Relaxed point defects in Er2Ti2O7 (Fd-3m)

Each is one defect in a periodic cell, named by the atoms that it adds and removes. Nearby atoms may have rearranged, and its site needn't be the most stable one. Unless it was free, the lattice is the bulk crystal's, which may come from another functional.

O in place of one Er atom (Er15O57Ti16, charge -5), loosely relaxed in r2SCAN:
88
Lattice="0 10.0272 0 -10.0272 0 0 0 0 10.0272" pbc="T T T"
Er -5.088 4.94 0.108
Er -2.448 7.577 0.088
O -9.365 0.647 0.673
O -1.17 3.596 0.737
O -6.435 8.86 0.729
O -2.123 1.204 1.21
O -0.945 6.177 1.246
O -8.819 7.903 1.21
O -3.856 9.086 1.248
O -5.499 1.278 1.266
O -3.708 3.426 1.275
O -8.751 4.56 1.271
O -6.595 6.324 1.276
O -3.772 6.255 1.266
O -6.093 3.937 1.885
O -1.445 8.584 1.916
O -8.016 2.033 1.967
Er -0.137 2.128 2.137
Er -7.892 9.905 2.139
Ti -4.986 2.54 2.539
Ti -7.484 5.043 2.543
Er -2.493 4.99 2.536
Ti -0.062 7.42 2.495
Er -5.037 7.531 2.54
Ti -2.606 9.959 2.496
O -3.72 1.275 3.427
O -8.751 6.319 3.435
O -1.195 0.743 3.609
O -1.151 3.642 3.642
O -9.293 8.849 3.597
O -6.386 8.875 3.64
O -4.08 3.799 3.807
O -6.225 5.949 3.806
O -1.243 6.551 3.817
O -3.475 8.785 3.82
O -6.116 1.872 3.907
O -8.151 3.924 3.916
O -3.75 6.275 4.195
O -8.761 1.275 4.464
Er -5.098 0.116 4.929
Er -9.916 4.936 4.934
Ti -0.001 10.024 4.943
Ti -7.499 2.531 5.044
Er -2.484 2.516 4.979
Ti -4.998 5.024 5.029
Er -7.498 7.536 4.985
Ti -2.501 7.522 5.05
O -1.248 8.775 5.723
O -6.223 3.802 5.926
O -0.935 1.243 6.173
O -8.779 9.091 6.167
O -6.609 1.28 6.3
O -3.774 1.266 6.254
O -8.749 3.419 6.307
O -3.753 4.207 6.28
O -8.759 6.253 6.257
O -5.824 6.274 6.281
O -1.745 6.321 6.323
O -3.7 8.275 6.327
O -1.242 3.809 6.558
O -6.21 8.787 6.555
Ti -0.071 2.491 7.432
Ti -7.53 9.953 7.428
Er -5.036 2.533 7.533
Er -7.489 4.993 7.533
Ti -2.5 5.049 7.529
Ti -4.973 7.523 7.528
Er -2.459 0.074 7.574
Er -9.951 7.569 7.574
O -8.82 1.202 7.896
O -3.707 6.318 8.283
O -1.436 1.895 8.59
O -8.125 8.587 8.584
O -1.363 8.664 8.664
O -6.417 0.741 8.831
O -9.286 3.601 8.844
O -3.464 3.813 8.785
O -1.246 5.739 8.778
O -6.211 6.558 8.785
O -4.288 8.779 8.778
O -6.381 3.644 8.869
O -3.85 1.25 9.087
O -8.777 6.176 9.082
Er -7.898 2.122 9.863
Ti -2.601 2.489 9.967
Ti -0.004 4.946 10.024
Ti -7.535 7.423 9.967
Ti -5.083 10.021 10.024

O in place of one Er atom (Er15O57Ti16, charge -4, atomic moments summing to 0.8 μB), loosely relaxed in r2SCAN:
88
Lattice="0 10.0272 0 -10.0272 0 0 0 0 10.0272" pbc="T T T"
Er -5.091 4.937 0.115
Er -2.45 7.577 0.075
O -9.3 0.723 0.728
O -1.185 3.616 0.745
O -6.415 8.846 0.736
O -2.097 1.234 1.239
O -0.938 6.192 1.245
O -8.793 7.93 1.237
O -3.841 9.093 1.248
O -5.512 1.275 1.257
O -3.723 3.433 1.276
O -8.755 4.541 1.264
O -6.59 6.309 1.278
O -3.77 6.255 1.259
O -8.116 1.921 1.882
O -6.156 3.875 1.857
O -1.426 8.604 1.922
Er -0.224 2.187 2.202
Er -7.836 9.809 2.199
Ti -4.983 2.533 2.534
Ti -7.49 5.049 2.539
Er -2.51 5.009 2.549
Ti -0.066 7.415 2.502
Ti -2.611 9.956 2.504
Er -5.014 7.513 2.552
O -3.734 1.277 3.434
O -8.748 6.306 3.44
O -1.21 0.751 3.631
O -1.167 3.646 3.645
O -9.287 8.834 3.617
O -6.384 8.856 3.642
O -4.101 3.797 3.802
O -6.227 5.929 3.803
O -1.242 6.551 3.815
O -3.476 8.786 3.818
O -6.172 1.846 3.851
O -8.181 3.865 3.857
O -3.75 6.276 4.183
O -8.768 1.27 4.459
Er -5.103 0.12 4.925
Er -9.912 4.934 4.933
Ti -7.505 2.525 5.048
Er -2.499 2.531 4.999
Ti -4.999 5.021 5.028
Er -7.486 7.518 5.007
Ti -0.002 10.023 4.951
Ti -2.499 7.524 5.055
O -1.25 8.774 5.735
O -6.226 3.799 5.906
O -0.93 1.242 6.188
O -8.78 9.097 6.181
O -6.601 1.281 6.287
O -3.772 1.258 6.251
O -8.746 3.427 6.293
O -3.753 4.193 6.279
O -8.766 6.254 6.256
O -5.836 6.275 6.28
O -1.75 6.32 6.322
O -3.7 8.268 6.327
O -1.242 3.809 6.556
O -6.211 8.787 6.553
Ti -0.075 2.499 7.427
Ti -7.523 9.949 7.423
Er -5.01 2.546 7.514
Er -7.477 5.016 7.515
Ti -2.497 5.053 7.531
Ti -4.969 7.525 7.53
Er -2.459 0.062 7.576
Er -9.963 7.567 7.573
O -8.789 1.234 7.916
O -3.706 6.318 8.274
O -1.419 1.905 8.608
O -8.118 8.605 8.601
O -1.339 8.687 8.687
O -6.398 0.746 8.816
O -9.28 3.621 8.829
O -3.464 3.814 8.785
O -1.246 5.753 8.776
O -6.211 6.559 8.786
O -4.275 8.78 8.777
O -6.377 3.646 8.85
O -3.835 1.25 9.091
O -8.777 6.19 9.089
Er -7.834 2.185 9.779
Ti -2.606 2.497 9.964
Ti -0.005 4.95 10.023
Ti -7.528 7.418 9.963
Ti -5.077 10.02 10.022
